Relaxed structures from a DFT study of RuF4 adsorbed on Al-terminated RuAl(100) precovered with 11.2 F per nm²

They can include metastable forms and reference structures, such as a clean host or a free molecule. Learned potentials proposed many of the starting structures, and made any amorphous part.

A slab (Al48F16Ru37), relaxed in rev-vdW-DF2 with the first 48 atoms held:
101
Lattice="10.7907 0 0 -4.1503 9.9606 0 0 0 25" pbc="T T F"
Al 0 0 6
Al 4.15 0.83 6
Al 8.3 1.66 6
Al 1.66 2.49 6
Al 5.81 3.32 6
Al -0.83 4.15 6
Al 3.32 4.98 6
Al 7.471 5.81 6
Al 0.83 6.64 6
Al 4.98 7.471 6
Al -1.66 8.3 6
Al 2.49 9.131 6
Ru 2.075 0.415 7.496
Ru 6.225 1.245 7.496
Ru -0.415 2.075 7.496
Ru 3.735 2.905 7.496
Ru 7.886 3.735 7.496
Ru 1.245 4.565 7.496
Ru 5.395 5.395 7.496
Ru -1.245 6.225 7.496
Ru 2.905 7.056 7.496
Ru 7.055 7.886 7.496
Ru 0.415 8.716 7.496
Ru 4.565 9.546 7.496
Al 0 0 8.993
Al 4.15 0.83 8.993
Al 8.3 1.66 8.993
Al 1.66 2.49 8.993
Al 5.81 3.32 8.993
Al -0.83 4.15 8.993
Al 3.32 4.98 8.993
Al 7.471 5.81 8.993
Al 0.83 6.64 8.993
Al 4.98 7.471 8.993
Al -1.66 8.3 8.993
Al 2.49 9.131 8.993
Ru 2.075 0.415 10.489
Ru 6.225 1.245 10.489
Ru -0.415 2.075 10.489
Ru 3.735 2.905 10.489
Ru 7.886 3.735 10.489
Ru 1.245 4.565 10.489
Ru 5.395 5.395 10.489
Ru -1.245 6.225 10.489
Ru 2.905 7.056 10.489
Ru 7.055 7.886 10.489
Ru 0.415 8.716 10.489
Ru 4.565 9.546 10.489
Al 8.336 1.664 11.907
Al -0.82 4.116 11.907
Al 0.84 6.647 11.927
Al 2.488 9.119 11.928
Al 10.739 0.025 12.026
Al 4.184 0.839 11.971
Al 1.617 2.529 12.025
Al 5.841 3.356 11.996
Al 3.32 5.01 12.006
Al 7.449 5.769 11.996
Al 4.953 7.46 12.006
Al -1.655 8.267 11.971
Ru 2.083 0.41 13.386
Ru 6.316 1.198 13.423
Ru 3.763 2.911 13.446
Ru 8.011 3.652 13.434
Ru -1.167 6.16 13.423
Ru 7.061 7.858 13.446
Ru 1.093 4.633 13.533
Ru 2.81 7.119 13.5
Ru 0.429 8.706 13.461
Ru 4.444 9.66 13.533
Ru -0.53 2.152 13.645
Ru 5.417 5.381 13.633
Al 3.215 4.979 14.819
Al 4.941 7.568 14.818
Al 4.14 0.849 14.93
Al -1.681 8.303 14.93
Al 1.825 2.395 14.994
Al 5.806 3.267 14.984
Al 7.518 5.835 14.984
Al -3.998 9.846 14.994
Al 0.723 6.745 15.32
Al 2.352 9.188 15.321
Al 8.725 1.396 15.784
Al -0.425 3.858 15.784
F 7.233 2.449 15.87
F -1.971 4.831 15.87
F 2.986 1.49 16.193
F -2.716 9.124 16.193
F 5.182 0.193 16.259
F -0.676 7.593 16.259
F 1.921 7.71 16.366
F 7.64 0.073 16.498
F 10.087 0.365 16.502
F 1.052 2.998 16.502
F 0.38 5.369 16.497
Ru 5.107 5.588 16.53
F 3.118 5.032 16.596
F 4.856 7.639 16.596
F 5.258 3.54 16.673
F 7.056 6.237 16.673
F 9.424 2.708 16.879

A slab (Al48F16Ru37), relaxed in rev-vdW-DF2 with the first 48 atoms held:
101
Lattice="10.7907 0 0 -4.1503 9.9606 0 0 0 25" pbc="T T F"
Al 0 0 6
Al 4.15 0.83 6
Al 8.3 1.66 6
Al 1.66 2.49 6
Al 5.81 3.32 6
Al -0.83 4.15 6
Al 3.32 4.98 6
Al 7.471 5.81 6
Al 0.83 6.64 6
Al 4.98 7.471 6
Al -1.66 8.3 6
Al 2.49 9.131 6
Ru 2.075 0.415 7.496
Ru 6.225 1.245 7.496
Ru -0.415 2.075 7.496
Ru 3.735 2.905 7.496
Ru 7.886 3.735 7.496
Ru 1.245 4.565 7.496
Ru 5.395 5.395 7.496
Ru -1.245 6.225 7.496
Ru 2.905 7.056 7.496
Ru 7.055 7.886 7.496
Ru 0.415 8.716 7.496
Ru 4.565 9.546 7.496
Al 0 0 8.993
Al 4.15 0.83 8.993
Al 8.3 1.66 8.993
Al 1.66 2.49 8.993
Al 5.81 3.32 8.993
Al -0.83 4.15 8.993
Al 3.32 4.98 8.993
Al 7.471 5.81 8.993
Al 0.83 6.64 8.993
Al 4.98 7.471 8.993
Al -1.66 8.3 8.993
Al 2.49 9.131 8.993
Ru 2.075 0.415 10.489
Ru 6.225 1.245 10.489
Ru -0.415 2.075 10.489
Ru 3.735 2.905 10.489
Ru 7.886 3.735 10.489
Ru 1.245 4.565 10.489
Ru 5.395 5.395 10.489
Ru -1.245 6.225 10.489
Ru 2.905 7.056 10.489
Ru 7.055 7.886 10.489
Ru 0.415 8.716 10.489
Ru 4.565 9.546 10.489
Al 5.77 3.332 11.947
Al 7.445 5.804 11.949
Al 2.505 9.184 11.933
Al 0.074 0.004 12.014
Al 4.138 0.788 12.006
Al 8.32 1.68 11.968
Al 1.686 2.428 11.98
Al -0.888 4.148 11.97
Al 3.298 4.979 12.006
Al 0.794 6.61 11.961
Al 4.991 7.465 11.986
Al -1.618 8.351 12.013
Ru 6.237 1.321 13.448
Ru 1.187 4.525 13.437
Ru -1.311 6.215 13.445
Ru 2.815 7.152 13.438
Ru 4.561 9.551 13.419
Ru -0.398 2.135 13.459
Ru 3.749 2.838 13.478
Ru 7.776 3.738 13.479
Ru 5.373 5.393 13.475
Ru 7.135 7.826 13.484
Ru 0.568 8.658 13.487
Ru 2.199 0.366 13.758
Al 10.7 -0.001 14.796
Al 1.634 2.534 14.903
Al 3.251 5.043 14.917
Al 8.412 1.776 15.002
Al 5.018 7.471 14.968
Al -1.542 8.155 15.108
Al -1.086 4.233 15.207
Al 0.789 6.297 15.23
Al 4.416 0.752 15.298
Al 5.514 3.489 15.257
Al 7.176 5.729 15.297
Al 2.965 9.322 15.312
F 5.45 2.013 16.247
F -2.126 5.541 16.247
F 2.324 6.089 16.189
F -0.135 7.466 16.208
F 1.437 9.41 16.167
F 7.77 0.756 16.341
F 9.154 2.888 16.31
F 4.054 4.197 16.287
F 0.185 4.871 16.311
F 6.139 6.864 16.317
F 3.913 8.133 16.309
F 6.584 4.329 16.407
F 10.39 0.044 16.565
Ru 1.632 0.403 16.58
F 1.577 2.482 16.67
F -2.38 8.327 16.692
F 3.59 0.654 16.89

A slab (Al48F12Ru36), relaxed in rev-vdW-DF2 with the first 48 atoms held:
96
Lattice="10.7907 0 0 -4.1503 9.9606 0 0 0 25" pbc="T T F"
Al 0 0 6
Al 4.15 0.83 6
Al 8.3 1.66 6
Al 1.66 2.49 6
Al 5.81 3.32 6
Al -0.83 4.15 6
Al 3.32 4.98 6
Al 7.471 5.81 6
Al 0.83 6.64 6
Al 4.98 7.471 6
Al -1.66 8.3 6
Al 2.49 9.131 6
Ru 2.075 0.415 7.496
Ru 6.225 1.245 7.496
Ru -0.415 2.075 7.496
Ru 3.735 2.905 7.496
Ru 7.886 3.735 7.496
Ru 1.245 4.565 7.496
Ru 5.395 5.395 7.496
Ru -1.245 6.225 7.496
Ru 2.905 7.056 7.496
Ru 7.055 7.886 7.496
Ru 0.415 8.716 7.496
Ru 4.565 9.546 7.496
Al 0 0 8.993
Al 4.15 0.83 8.993
Al 8.3 1.66 8.993
Al 1.66 2.49 8.993
Al 5.81 3.32 8.993
Al -0.83 4.15 8.993
Al 3.32 4.98 8.993
Al 7.471 5.81 8.993
Al 0.83 6.64 8.993
Al 4.98 7.471 8.993
Al -1.66 8.3 8.993
Al 2.49 9.131 8.993
Ru 2.075 0.415 10.489
Ru 6.225 1.245 10.489
Ru -0.415 2.075 10.489
Ru 3.735 2.905 10.489
Ru 7.886 3.735 10.489
Ru 1.245 4.565 10.489
Ru 5.395 5.395 10.489
Ru -1.245 6.225 10.489
Ru 2.905 7.056 10.489
Ru 7.055 7.886 10.489
Ru 0.415 8.716 10.489
Ru 4.565 9.546 10.489
Al 8.3 1.635 11.882
Al -0.807 4.161 11.882
Al 10.742 0.002 12.015
Al 4.175 0.85 11.985
Al 1.639 2.535 12.015
Al 5.858 3.32 11.994
Al 3.31 5.008 11.989
Al 7.489 5.766 11.994
Al 0.852 6.67 11.951
Al 4.951 7.47 11.989
Al -1.669 8.271 11.985
Al 2.471 9.1 11.951
Ru 2.059 0.426 13.427
Ru 6.327 1.169 13.482
Ru -0.534 2.155 13.512
Ru 3.767 2.915 13.477
Ru 1.123 4.649 13.541
Ru -1.136 6.161 13.482
Ru 7.059 7.852 13.477
Ru 0.381 8.738 13.48
Ru 4.441 9.626 13.541
Ru 8.143 3.564 13.55
Ru 5.447 5.361 13.563
Ru 2.822 7.111 13.558
Al 3.299 4.99 14.729
Al 4.963 7.487 14.729
Al 5.908 3.264 14.835
Al 7.56 5.742 14.835
Al 4.037 0.925 14.997
Al 1.698 2.485 14.977
Al -1.792 8.368 14.997
Al -4.131 9.928 14.977
Al 0.633 6.847 15.336
Al 2.223 9.232 15.336
Al 8.25 1.644 15.694
Al -0.836 4.202 15.694
F 2.85 1.714 16.244
F -2.974 9.163 16.244
F 4.974 0.177 16.322
F 9.825 0.696 16.302
F 0.646 3.113 16.302
F -0.741 7.79 16.322
F 6.566 2.648 16.371
F 8.38 5.37 16.371
F 1.853 7.756 16.42
F 7.448 0.196 16.524
F 0.192 5.499 16.524
F 9.012 2.983 16.705
